Relaxed structures from a DFT study of the intrinsic stacking fault on (111) in a random zinc-blende Ga0.5Al0.5As alloy

They can include metastable forms and reference structures, such as a clean host or a free molecule. Learned potentials proposed many of the starting structures, and made any amorphous part.

The alloy (36 Al, 72 As and 36 Ga atoms), relaxed in r2SCAN:
144
Lattice="12.0386 -6.9505 0 0 13.9009 0 -2.0064 1.1584 19.6891" pbc="T T T"
Al 8.025 -4.633 0.421
Al 2.009 -1.158 0.418
Ga 6.016 -1.155 0.42
Al 10.034 -1.164 0.413
Al -0.003 2.315 0.418
Ga 4.012 2.321 0.419
Al 8.023 2.319 0.417
Ga 2.011 5.791 0.423
Ga 6.014 5.792 0.424
Ga 10.03 5.792 0.428
Al 0.006 9.265 0.415
Ga 4.015 9.267 0.425
As 8.03 -4.628 2.885
As 6.016 -1.157 2.888
As 10.032 -1.159 2.882
As -0.001 2.319 2.887
As 4.008 2.318 2.887
As 8.023 2.319 2.883
As 2.006 5.789 2.89
As 6.02 5.792 2.889
As 10.033 5.791 2.894
As 0.002 9.262 2.882
As 4.014 9.266 2.891
As 2.006 12.74 2.885
Al 6.023 -3.476 3.702
Ga 10.037 -3.47 3.715
Ga 0.003 0.004 3.709
Ga 4.008 0.003 3.708
Al 8.025 0.003 3.701
Ga 2.003 3.475 3.712
Al 6.014 3.474 3.703
Al 10.035 3.468 3.703
Ga -0.001 6.944 3.711
Ga 4.013 6.947 3.707
Al 8.026 6.959 3.703
Al 2.004 10.421 3.705
As 6.019 -3.474 6.161
As 10.031 -3.474 6.168
As 4.013 -0.001 6.166
As 8.021 0.001 6.16
As 2.006 3.477 6.167
As 6.019 3.476 6.16
As 10.03 3.477 6.161
As 8.027 6.949 6.162
As 0.001 6.951 6.167
As 4.014 6.95 6.165
As 2.007 10.424 6.16
As -0.002 13.901 6.167
Al 10.029 -5.79 6.982
Ga 8.025 -2.315 6.984
Al 2.006 1.159 6.978
Ga 6.017 1.161 6.984
Ga 10.028 1.155 6.98
Ga -0.002 4.635 6.98
Ga 4.016 4.633 6.983
Al 8.022 4.633 6.984
Al 2.01 8.111 6.984
Ga 6.022 8.11 6.982
Al 0.002 11.581 6.981
Al 4.013 11.581 6.981
As 10.035 -5.793 9.44
As 4.013 -2.317 9.437
As 8.025 -2.316 9.442
As 2.008 1.157 9.436
As 6.02 1.154 9.441
As 10.035 1.158 9.439
As 0.004 4.633 9.439
As 4.013 4.633 9.441
As 8.032 4.635 9.439
As 2.01 8.104 9.44
As 6.021 8.108 9.439
As 0 11.584 9.439
Ga 8.027 -4.633 10.257
Ga 2.007 -1.158 10.261
Al 6.014 -1.163 10.259
Al 10.035 -1.161 10.253
Ga 0.004 2.316 10.26
Ga 4.012 2.314 10.256
Al 8.024 2.319 10.254
Al 2.008 5.789 10.259
Ga 6.021 5.79 10.255
Al 10.036 5.796 10.264
Al 0.007 9.267 10.255
Ga 4.015 9.269 10.261
As 8.025 -4.631 12.716
As 2.005 -1.158 12.716
As 6.02 -1.154 12.715
As 10.029 -1.156 12.712
As -0.004 2.318 12.717
As 4.012 2.318 12.714
As 8.025 2.318 12.713
As 2.005 5.79 12.716
As 6.017 5.793 12.715
As 10.032 5.793 12.719
As -0.002 9.267 12.713
As 4.01 9.265 12.718
Ga 6.014 -3.472 13.53
Al 10.032 -3.469 13.534
Ga 0.004 0.001 13.535
Ga 4.009 0.002 13.533
Al 8.026 0.005 13.536
Ga 2.004 3.471 13.532
Al 6.018 3.475 13.531
Al 10.035 3.475 13.536
Ga -0.001 6.949 13.536
Al 4.011 6.946 13.536
Al 8.024 6.953 13.532
Ga 2.004 10.427 13.532
As 6.019 -3.476 15.992
As 10.032 -3.477 15.99
As 0.002 0.001 15.992
As 4.014 0.001 15.99
As 8.025 0.001 15.991
As 2.006 3.474 15.99
As 6.021 3.478 15.988
As 10.031 3.476 15.991
As 0.002 6.949 15.993
As 8.026 6.95 15.991
As 4.013 6.951 15.992
As 2.01 10.423 15.99
Al 10.032 -5.793 16.818
Al 4.011 -2.315 16.813
Al 8.027 -2.315 16.816
Ga 2.011 1.16 16.813
Ga 6.016 1.163 16.814
Ga 10.034 1.157 16.816
Ga 0.002 4.634 16.815
Ga 4.01 4.631 16.816
Al 8.026 4.635 16.821
Al 2.006 8.107 16.816
Al 6.02 8.105 16.816
Ga 0.005 11.582 16.812
As 4.012 -2.316 19.28
As 8.024 -2.321 19.28
As 2.006 1.163 19.282
As 6.02 1.16 19.282
As 10.034 1.156 19.283
As -0.002 4.633 19.283
As 4.01 4.636 19.283
As 8.027 4.633 19.284
As 2.006 8.111 19.283
As 6.017 8.109 19.283
As 10.033 8.107 19.283
As 0.005 11.584 19.281

The alloy (36 Al, 72 As and 36 Ga atoms), relaxed in r2SCAN:
144
Lattice="12.0386 -6.9505 0 0 13.9009 0 0 -2.3168 19.6891" pbc="T T T"
Ga 8.02 -4.631 0.426
Al 2.004 -1.159 0.415
Ga 6.018 -1.153 0.422
Al 10.029 -1.158 0.415
Al 0.001 2.312 0.416
Ga 4.015 2.316 0.42
Ga 8.021 2.316 0.422
Al 2.014 5.79 0.416
Ga 6.021 5.791 0.425
Al 10.032 5.792 0.423
Ga 0.001 9.266 0.42
Al 4.017 9.268 0.42
As 8.022 -4.633 2.892
As 2.006 -1.157 2.885
As 6.015 -1.157 2.888
As 10.03 -1.155 2.882
As 0 2.315 2.883
As 4.013 2.314 2.889
As 8.026 2.317 2.888
As 2.007 5.786 2.883
As 6.02 5.79 2.891
As 10.038 5.798 2.886
As 0.002 9.265 2.889
As 4.012 9.265 2.886
Ga 6.014 -3.472 3.709
Al 10.032 -3.472 3.701
Ga 0.006 0.004 3.715
Ga 4.009 -0.001 3.711
Al 8.022 -0.001 3.703
Ga 2.006 3.468 3.712
Ga 6.019 3.471 3.708
Al 10.034 3.482 3.701
Al 0.003 6.944 3.702
Al 4.01 6.945 3.704
Al 8.029 6.948 3.703
Ga 2.008 10.429 3.709
As 6.019 -3.477 6.167
As 10.028 -3.475 6.16
As 0 0 6.168
As 4.013 0.001 6.167
As 8.026 -0.001 6.16
As 12.037 0.001 6.161
As 2.009 3.475 6.168
As 6.021 3.474 6.166
As 10.034 3.473 6.16
As 4.014 6.948 6.16
As 8.025 6.951 6.161
As 2.004 10.424 6.167
Ga 10.032 -5.79 6.984
Al 4.012 -2.317 6.978
Ga 8.024 -2.315 6.984
Ga 12.035 -2.32 6.98
Ga 2.004 1.159 6.98
Ga 6.022 1.157 6.982
Al 10.029 1.158 6.985
Al 4.016 4.635 6.984
Ga 8.029 4.634 6.982
Al 12.036 4.635 6.982
Al 2.008 8.105 6.981
Al 6.019 8.105 6.982
As 10.029 -5.788 9.441
As 4.013 -2.316 9.436
As 8.025 -2.318 9.442
As 2.008 1.16 9.439
As 6.018 1.16 9.44
As 10.037 1.162 9.44
As 0.001 4.636 9.439
As 4.015 4.632 9.44
As 8.026 4.635 9.439
As 2.005 8.112 9.439
As 6.018 8.111 9.438
As 0.001 11.586 9.44
Al 8.019 -4.636 10.259
Ga 2.009 -1.158 10.26
Ga 6.017 -1.159 10.256
Al 10.03 -1.155 10.255
Al 0.001 2.317 10.252
Al 4.013 2.316 10.259
Ga 8.026 2.317 10.255
Al 2.012 5.794 10.255
Ga 6.02 5.796 10.261
Ga 10.032 5.795 10.256
Al 0.003 9.273 10.264
Ga 4.012 9.269 10.261
As 8.027 -4.632 12.715
As 12.037 -4.634 12.711
As 2.005 -1.16 12.717
As 6.02 -1.16 12.714
As 10.033 -1.16 12.714
As 4.013 2.312 12.715
As 8.025 2.315 12.715
As 2.007 5.789 12.713
As 6.018 5.787 12.718
As 10.033 5.792 12.715
As 0.001 9.265 12.719
As 4.013 9.265 12.716
Ga 6.017 -3.475 13.533
Al 10.034 -3.473 13.536
Al 0.001 0.004 13.533
Ga 4.011 -0.006 13.533
Al 8.026 -0.003 13.531
Ga 2.007 3.472 13.536
Al 6.018 3.468 13.536
Al 10.032 3.475 13.532
Al 0.004 6.948 13.537
Ga 4.012 6.95 13.533
Ga 8.022 6.952 13.53
Ga 2.012 10.425 13.535
As 12.037 -6.951 15.989
As 6.02 -3.473 15.99
As 10.03 -3.473 15.991
As 4.012 0 15.991
As 8.026 0.004 15.989
As 12.036 0.002 15.992
As 2.007 3.476 15.992
As 6.019 3.476 15.991
As 10.031 3.475 15.99
As 4.017 6.95 15.991
As 8.026 6.951 15.991
As 2.008 10.428 15.992
Al 10.032 -5.789 16.817
Ga 4.017 -2.315 16.814
Ga 8.022 -2.31 16.815
Ga 2.007 1.158 16.813
Ga 6.018 1.156 16.817
Al 10.031 1.157 16.822
Ga -0.001 4.635 16.816
Al 4.014 4.632 16.816
Al 8.024 4.634 16.816
Ga 2.008 8.107 16.812
Al 6.021 8.113 16.813
Al -0.001 11.585 16.816
As 10.032 -5.793 19.282
As 4.012 -2.317 19.282
As 8.023 -2.314 19.282
As 2.006 1.157 19.281
As 6.019 1.16 19.285
As 10.029 1.158 19.285
As 0.002 4.63 19.283
As 4.016 4.635 19.281
As 8.026 4.634 19.282
As 2.01 8.107 19.282
As 6.019 8.114 19.281
As -0.001 11.581 19.28

The alloy (36 Al, 72 As and 36 Ga atoms), relaxed in r2SCAN:
144
Lattice="12.0386 -6.9505 0 0 13.9009 0 2.0064 1.1584 19.6893" pbc="T T T"
Al 12.038 -4.634 0.419
Al 6.021 -1.159 0.418
Ga 10.029 -1.155 0.418
Al 4.009 2.316 0.414
Ga 8.024 2.32 0.422
Al 12.035 2.32 0.415
Al 2.01 5.787 0.414
Ga 6.024 5.792 0.425
Ga 10.028 5.793 0.428
Al 4.02 9.265 0.417
Ga 8.027 9.265 0.429
Ga 2.007 12.74 0.42
As 12.045 -4.628 2.884
As 6.019 -1.16 2.885
As 10.029 -1.156 2.887
As 4.012 2.319 2.884
As 8.021 2.318 2.888
As 12.038 2.319 2.882
As 2.006 5.79 2.883
As 6.02 5.789 2.892
As 10.034 5.793 2.892
As 4.014 9.262 2.883
As 8.027 9.266 2.893
As 2.009 12.741 2.889
Al 10.037 -3.476 3.701
Ga 4.015 0.004 3.708
Ga 8.021 0.003 3.708
Al 12.038 0.003 3.7
Ga 2.012 3.479 3.715
Ga 6.016 3.474 3.712
Al 10.029 3.473 3.703
Ga 4.012 6.944 3.711
Ga 8.026 6.947 3.709
Al 12.041 6.959 3.702
Al 2.009 10.42 3.703
Al 6.017 10.422 3.705
As 10.033 -3.474 6.16
As 4.011 0 6.167
As 8.026 -0.001 6.166
As 12.035 0.001 6.159
As 2.006 3.476 6.168
As 6.019 3.477 6.167
As 10.033 3.476 6.16
As 12.041 6.95 6.161
As 4.015 6.951 6.167
As 8.027 6.95 6.167
As 2.005 10.428 6.161
As 6.021 10.425 6.161
Al 8.026 -2.32 6.981
Ga 12.038 -2.315 6.984
Al 2.004 1.161 6.983
Al 6.019 1.159 6.977
Ga 10.03 1.161 6.984
Ga 4.011 4.635 6.98
Ga 8.029 4.632 6.982
Al 12.035 4.634 6.985
Ga 2.003 8.106 6.979
Al 6.023 8.111 6.984
Ga 10.035 8.11 6.982
Al 4.015 11.581 6.981
As 8.023 -2.317 9.438
As 12.034 -2.316 9.441
As 2.007 1.157 9.44
As 6.018 1.157 9.436
As 10.03 1.154 9.441
As 4.013 4.633 9.439
As 8.023 4.632 9.441
As 12.041 4.635 9.44
As 2.006 8.109 9.439
As 6.02 8.104 9.44
As 10.031 8.108 9.439
As 4.01 11.585 9.439
Ga 12.038 -4.633 10.256
Ga 6.018 -1.158 10.261
Al 10.024 -1.163 10.259
Ga 4.015 2.315 10.259
Ga 8.022 2.314 10.256
Al 12.035 2.319 10.255
Al 2.006 5.79 10.252
Al 6.018 5.789 10.259
Ga 10.031 5.79 10.255
Al 4.017 9.267 10.255
Ga 8.025 9.269 10.261
Al 2.008 12.746 10.264
As 12.04 -4.631 12.715
As 6.021 -1.158 12.716
As 10.035 -1.154 12.716
As 4.013 2.318 12.717
As 8.028 2.318 12.714
As 12.042 2.318 12.713
As 2.006 5.794 12.711
As 6.022 5.79 12.716
As 10.033 5.793 12.716
As 4.015 9.267 12.712
As 8.026 9.265 12.718
As 2.009 12.743 12.718
Ga 10.029 -3.471 13.53
Ga 4.02 0.001 13.534
Ga 8.024 0.002 13.534
Al 12.041 0.005 13.537
Al 2.008 3.482 13.533
Ga 6.019 3.471 13.533
Al 10.034 3.475 13.531
Ga 4.014 6.949 13.535
Al 8.026 6.946 13.537
Al 12.04 6.953 13.532
Al 2.012 10.425 13.536
Ga 6.019 10.427 13.532
As 10.031 -3.476 15.991
As 4.012 0.001 15.991
As 8.026 0.001 15.991
As 12.037 0 15.991
As 2.002 3.472 15.989
As 6.019 3.474 15.99
As 10.033 3.477 15.989
As 12.037 6.95 15.99
As 4.013 6.95 15.991
As 8.026 6.951 15.992
As 2.004 10.426 15.991
As 6.022 10.424 15.99
Al 8.027 -2.316 16.813
Al 12.037 -2.314 16.817
Al 2.005 1.156 16.818
Ga 6.019 1.157 16.813
Ga 10.032 1.164 16.816
Ga 4.011 4.633 16.81
Ga 8.026 4.631 16.818
Al 12.036 4.635 16.821
Ga 2.004 8.108 16.816
Al 6.019 8.106 16.817
Al 10.033 8.108 16.815
Ga 4.015 11.584 16.812
As 8.029 -2.317 19.28
As 12.037 -2.318 19.282
As 2.004 1.156 19.283
As 6.021 1.157 19.282
As 10.03 1.163 19.283
As 4.011 4.632 19.28
As 8.024 4.633 19.285
As 12.035 4.637 19.284
As 2.008 8.109 19.283
As 6.02 8.108 19.282
As 10.034 8.111 19.284
As 4.016 11.581 19.281

The alloy (36 Al, 72 As and 36 Ga atoms), relaxed in r2SCAN:
144
Lattice="12.0386 -6.9505 0 0 13.9009 0 0 -2.3168 19.6891" pbc="T T T"
Al 10.031 -5.795 0.411
Al 4.016 -2.314 0.404
Ga 8.021 -2.318 0.403
Al 2.01 1.159 0.403
Ga 6.017 1.159 0.402
Al 10.033 1.161 0.406
Al 0 4.636 0.405
Ga 4.014 4.633 0.404
Ga 8.022 4.635 0.405
Al 2.005 8.112 0.404
Ga 6.02 8.108 0.406
Ga 0.002 11.586 0.404
As 10.035 -5.797 2.874
As 4.014 -2.31 2.872
As 8.028 -2.319 2.871
As 2.01 1.158 2.871
As 6.017 1.157 2.871
As 10.032 1.154 2.87
As 0.003 4.635 2.872
As 4.011 4.635 2.872
As 8.021 4.633 2.871
As 2.003 8.114 2.87
As 6.021 8.11 2.872
As -0.001 11.587 2.872
Ga 6.019 -3.472 3.698
Al 10.037 -3.48 3.695
Ga 0.008 0.002 3.703
Ga 4.013 0.006 3.707
Al 8.022 -0.003 3.694
Ga 2.009 3.47 3.704
Ga 6.015 3.471 3.696
Al 10.028 3.473 3.693
Al 8.028 6.949 3.696
Al 0.002 6.95 3.701
Al 4.011 6.957 3.692
Ga 2.009 10.434 3.7
As 6.022 -3.477 6.166
As 10.029 -3.476 6.164
As 0 0.003 6.167
As 4.012 0.005 6.171
As 8.023 -0.003 6.161
As 12.036 -0.001 6.166
As 2.007 3.477 6.17
As 6.021 3.473 6.165
As 10.031 3.473 6.161
As 8.028 6.948 6.164
As 4.014 6.951 6.158
As 2.004 10.427 6.167
Ga 10.032 -5.792 6.99
Al 4.014 -2.315 6.977
Ga 8.024 -2.316 6.99
Ga 12.034 -2.321 6.988
Ga 2.004 1.161 6.987
Ga 6.023 1.157 6.989
Al 10.026 1.157 6.984
Al 4.017 4.636 6.982
Ga 8.027 4.631 6.988
Al 12.035 4.636 6.981
Al 2.008 8.106 6.98
Al 6.021 8.105 6.98
As 10.03 -5.791 9.447
As 4.013 -2.318 9.436
As 8.025 -2.321 9.446
As 2.008 1.158 9.444
As 6.018 1.157 9.445
As 10.036 1.16 9.44
As 0.001 4.634 9.445
As 4.015 4.63 9.439
As 8.026 4.632 9.444
As 2.006 8.11 9.439
As 6.017 8.108 9.437
As 0.002 11.583 9.439
Al 8.018 -4.639 10.261
Ga 2.009 -1.161 10.262
Ga 6.016 -1.161 10.259
Al 10.029 -1.155 10.258
Al 0.001 2.315 10.258
Al 4.013 2.316 10.261
Ga 8.027 2.314 10.258
Al 2.013 5.794 10.257
Ga 6.019 5.795 10.262
Ga 10.033 5.792 10.259
Al 0.003 9.271 10.264
Ga 4.013 9.268 10.262
As 8.027 -4.629 12.718
As 12.037 -4.631 12.717
As 2.004 -1.156 12.719
As 6.02 -1.157 12.717
As 10.033 -1.156 12.717
As 4.013 2.316 12.717
As 8.025 2.317 12.718
As 2.007 5.793 12.715
As 6.018 5.791 12.719
As 10.034 5.796 12.718
As 0.002 9.27 12.719
As 4.013 9.268 12.717
Ga 6.016 -3.474 13.536
Al 10.033 -3.47 13.539
Al 0.001 0.007 13.538
Ga 4.012 -0.003 13.535
Al 8.026 0 13.534
Ga 2.007 3.475 13.539
Al 6.018 3.471 13.536
Al 10.032 3.478 13.533
Al 0.004 6.952 13.538
Ga 4.012 6.952 13.535
Ga 8.022 6.954 13.531
Ga 2.012 10.427 13.536
As 12.037 -6.954 15.996
As 6.02 -3.477 15.993
As 10.03 -3.476 15.994
As 4.012 -0.003 15.993
As 8.027 0 15.993
As 12.037 -0.001 15.993
As 2.006 3.473 15.995
As 6.019 3.472 15.991
As 10.032 3.474 15.991
As 4.015 6.947 15.994
As 8.027 6.947 15.992
As 2.007 10.426 15.994
Al 10.031 -5.791 16.815
Ga 4.016 -2.318 16.809
Ga 8.022 -2.315 16.813
Ga 2.007 1.158 16.811
Ga 6.017 1.153 16.813
Al 10.032 1.16 16.816
Ga -0.001 4.633 16.812
Al 4.014 4.629 16.812
Al 8.024 4.629 16.81
Ga 2.007 8.107 16.808
Al 6.021 8.106 16.808
Al 0 11.581 16.814
As 10.033 -5.795 19.271
As 4.013 -2.317 19.269
As 8.025 -2.314 19.27
As 2.005 1.158 19.27
As 6.018 1.158 19.269
As 10.031 1.16 19.27
As 0 4.635 19.271
As 4.011 4.636 19.268
As 8.026 4.635 19.267
As 2.011 8.111 19.268
As 6.017 8.108 19.266
As 0.001 11.588 19.27

The alloy (36 Al, 72 As and 36 Ga atoms), relaxed in r2SCAN:
144
Lattice="12.0386 -6.9505 0 0 13.9009 0 2.0064 1.1584 19.6891" pbc="T T T"
Ga 8.022 -2.316 0.402
Al 12.038 -2.315 0.403
Al 2.012 1.159 0.403
Ga 6.018 1.157 0.402
Al 10.031 1.159 0.407
Ga 4.013 4.634 0.403
Ga 8.02 4.637 0.406
Ga 12.038 4.634 0.402
Al 2.006 8.109 0.407
Ga 6.02 8.102 0.408
Al 10.028 8.105 0.411
Al 4.016 11.587 0.404
As 8.029 -2.317 2.87
As 12.042 -2.319 2.87
As 2.007 1.161 2.87
As 6.02 1.161 2.872
As 10.034 1.155 2.871
As 4.013 4.633 2.872
As 8.023 4.633 2.872
As 12.038 4.632 2.871
As 2.007 8.11 2.873
As 6.018 8.11 2.874
As 10.029 8.107 2.873
As 4.011 11.589 2.869
Al 10.037 -3.477 3.696
Ga 4.015 0.007 3.701
Ga 8.025 0 3.699
Al 12.042 -0.004 3.699
Ga 2.012 3.477 3.703
Ga 6.017 3.479 3.7
Al 10.029 3.472 3.693
Ga 4.014 6.946 3.701
Ga 8.021 6.946 3.702
Al 12.037 6.951 3.696
Al 2.008 10.427 3.697
Al 6.018 10.432 3.692
As 10.036 -3.476 6.163
As 4.012 0.002 6.168
As 8.028 -0.001 6.167
As 12.036 -0.001 6.166
As 2.007 3.479 6.168
As 6.018 3.48 6.166
As 10.03 3.473 6.16
As 8.027 6.949 6.168
As 12.039 6.948 6.163
As 4.013 6.952 6.168
As 2.004 10.426 6.164
As 6.022 10.426 6.157
Al 8.028 -2.321 6.98
Ga 12.04 -2.316 6.992
Al 2.003 1.162 6.981
Al 6.021 1.161 6.977
Ga 10.031 1.16 6.989
Ga 4.011 4.637 6.986
Ga 8.028 4.632 6.988
Al 12.033 4.632 6.985
Ga 2.003 8.106 6.987
Al 6.022 8.112 6.982
Ga 10.034 8.108 6.988
Al 4.015 11.581 6.979
As 8.024 -2.316 9.437
As 12.037 -2.315 9.448
As 2.009 1.159 9.439
As 6.02 1.158 9.436
As 10.032 1.155 9.446
As 4.015 4.634 9.443
As 8.024 4.633 9.445
As 12.043 4.636 9.441
As 2.008 8.11 9.445
As 6.021 8.107 9.439
As 10.033 8.109 9.444
As 4.012 11.586 9.438
Ga 12.04 -4.634 10.26
Ga 6.019 -1.158 10.262
Al 10.024 -1.163 10.261
Ga 4.016 2.315 10.262
Ga 8.023 2.315 10.26
Al 12.036 2.32 10.258
Al 2.008 5.791 10.258
Al 6.019 5.792 10.26
Ga 10.033 5.79 10.258
Al 4.02 9.27 10.258
Ga 8.026 9.27 10.262
Al 2.01 12.747 10.264
As 12.038 -4.633 12.718
As 6.018 -1.16 12.717
As 10.032 -1.156 12.718
As 4.009 2.316 12.719
As 8.025 2.316 12.717
As 12.038 2.316 12.717
As 2.003 5.793 12.716
As 6.017 5.789 12.717
As 10.03 5.79 12.718
As 4.012 9.265 12.715
As 8.022 9.263 12.719
As 2.006 12.742 12.719
Ga 10.027 -3.474 13.531
Ga 4.017 0 13.536
Ga 8.021 -0.001 13.535
Al 12.038 0.003 13.539
Al 2.006 3.48 13.538
Ga 6.017 3.47 13.534
Al 10.031 3.473 13.534
Ga 4.012 6.948 13.539
Al 8.023 6.944 13.536
Al 12.037 6.951 13.533
Al 2.009 10.425 13.538
Ga 6.017 10.426 13.535
As 10.034 -3.476 15.992
As 4.015 0.002 15.993
As 8.028 0.001 15.992
As 12.038 0.002 15.995
As 2.007 3.475 15.995
As 6.02 3.475 15.992
As 10.035 3.478 15.993
As 8.027 6.95 15.992
As 4.015 6.952 15.996
As 12.04 6.952 15.991
As 2.006 10.428 15.994
As 6.023 10.425 15.994
Al 8.029 -2.317 16.808
Al 12.039 -2.313 16.814
Al 2.008 1.158 16.814
Ga 6.024 1.159 16.809
Ga 10.029 1.162 16.812
Ga 4.015 4.635 16.811
Ga 8.025 4.63 16.814
Al 12.04 4.638 16.817
Ga 2.007 8.11 16.813
Al 6.022 8.107 16.812
Al 10.031 8.106 16.81
Ga 4.015 11.584 16.808
As 8.024 -2.321 19.266
As 12.039 -2.321 19.269
As 2.007 1.162 19.27
As 6.02 1.158 19.268
As 10.031 1.16 19.269
As 4.011 4.633 19.269
As 8.024 4.632 19.27
As 12.035 4.633 19.27
As 2.006 8.11 19.272
As 6.017 8.11 19.269
As 10.032 8.109 19.268
As 4.017 11.583 19.268

The alloy (36 Al, 72 As and 36 Ga atoms), relaxed in r2SCAN:
144
Lattice="12.0386 -6.9505 0 0 13.9009 0 -2.0064 1.1584 19.6893" pbc="T T T"
Al 4.017 -2.314 0.404
Ga 8.025 -2.319 0.403
Al 2.011 1.158 0.403
Ga 6.018 1.156 0.4
Al 10.035 1.159 0.408
Al -0.002 4.636 0.402
Ga 4.012 4.635 0.403
Ga 8.024 4.635 0.403
Al 2.005 8.108 0.405
Ga 6.02 8.104 0.406
Al 10.032 8.107 0.411
Ga 0.001 11.586 0.403
As 10.031 -5.791 2.874
As 4.015 -2.313 2.869
As 8.028 -2.321 2.871
As 2.01 1.163 2.872
As 6.021 1.155 2.87
As 10.036 1.157 2.873
As 0.001 4.634 2.871
As 4.01 4.633 2.871
As 8.023 4.632 2.871
As 2.004 8.111 2.872
As 6.016 8.107 2.872
As 0.001 11.587 2.871
Al 6.02 -3.476 3.693
Ga 10.037 -3.472 3.703
Ga 0.004 0.006 3.699
Ga 4.014 0.004 3.703
Al 8.03 -0.005 3.693
Ga 2.005 3.48 3.705
Al 6.014 3.472 3.692
Al 10.033 3.475 3.693
Ga 0.003 6.945 3.709
Ga 4.01 6.947 3.698
Al 8.023 6.949 3.696
Al 2.009 10.431 3.695
As 6.023 -3.477 6.162
As 10.032 -3.472 6.167
As -0.002 0.001 6.166
As 4.016 -0.001 6.17
As 8.022 -0.001 6.163
As 2.005 3.481 6.17
As 6.017 3.472 6.16
As 10.029 3.475 6.162
As 4.014 6.949 6.166
As 8.024 6.948 6.163
As 0 6.952 6.173
As 2.008 10.427 6.159
Al 10.028 -5.789 6.98
Ga 8.026 -2.316 6.991
Al 2.007 1.161 6.977
Ga 6.019 1.16 6.99
Ga 10.026 1.156 6.986
Ga -0.004 4.636 6.987
Ga 4.015 4.632 6.988
Al 8.02 4.632 6.984
Al 2.01 8.113 6.983
Ga 6.02 8.108 6.988
Al 0.001 11.582 6.98
Al 4.015 11.58 6.981
As 10.034 -5.792 9.439
As 4.011 -2.317 9.437
As 8.023 -2.315 9.447
As 2.006 1.158 9.436
As 6.018 1.155 9.447
As 10.032 1.16 9.445
As 0.001 4.634 9.444
As 4.011 4.633 9.445
As 8.029 4.635 9.44
As 2.008 8.107 9.44
As 6.019 8.109 9.444
As -0.002 11.586 9.438
Ga 8.027 -4.634 10.259
Ga 2.006 -1.158 10.262
Al 6.011 -1.163 10.262
Al 10.033 -1.159 10.258
Ga 0.002 2.315 10.262
Ga 4.009 2.314 10.259
Al 8.023 2.321 10.259
Al 2.006 5.792 10.261
Ga 6.02 5.79 10.257
Al 10.035 5.797 10.263
Al 0.006 9.27 10.257
Ga 4.013 9.27 10.263
As 8.029 -4.633 12.718
As 2.008 -1.16 12.717
As 6.022 -1.156 12.718
As 10.032 -1.158 12.717
As -0.001 2.316 12.719
As 4.015 2.316 12.717
As 8.028 2.317 12.718
As 2.008 5.789 12.717
As 6.021 5.79 12.717
As 10.035 5.792 12.719
As 0.002 9.265 12.715
As 4.013 9.263 12.719
Ga 6.016 -3.474 13.531
Al 10.034 -3.471 13.538
Ga 0.007 -0.001 13.536
Ga 4.011 0 13.535
Al 8.028 0.003 13.54
Ga 2.006 3.47 13.535
Al 6.02 3.473 13.534
Al 10.038 3.475 13.538
Ga 0.002 6.948 13.539
Al 4.013 6.944 13.536
Al 8.027 6.951 13.533
Ga 2.006 10.426 13.535
As 6.019 -3.476 15.992
As 10.029 -3.476 15.996
As -0.001 0.002 15.993
As 4.012 0.001 15.993
As 8.022 0.002 15.995
As 2.004 3.475 15.992
As 6.019 3.478 15.993
As 10.029 3.477 15.994
As 4.011 6.95 15.992
As -0.001 6.951 15.996
As 8.024 6.952 15.991
As 2.007 10.425 15.994
Al 4.014 -2.317 16.807
Al 8.023 -2.313 16.814
Ga 2.009 1.16 16.809
Ga 6.014 1.162 16.813
Ga 10.03 1.16 16.812
Ga 0 4.635 16.811
Ga 4.01 4.63 16.813
Al 8.024 4.637 16.816
Al 2.007 8.107 16.812
Al 6.016 8.106 16.81
Al 10.031 8.108 16.814
Ga 0 11.584 16.809
As 10.034 -5.789 19.27
As 8.028 -2.321 19.27
As 2.007 1.158 19.268
As 6.021 1.16 19.27
As 10.033 1.158 19.271
As -0.002 4.633 19.27
As 4.012 4.633 19.27
As 8.025 4.633 19.27
As 2.005 8.111 19.268
As 6.021 8.11 19.267
As 0.005 11.584 19.269
As 4.012 11.582 19.265
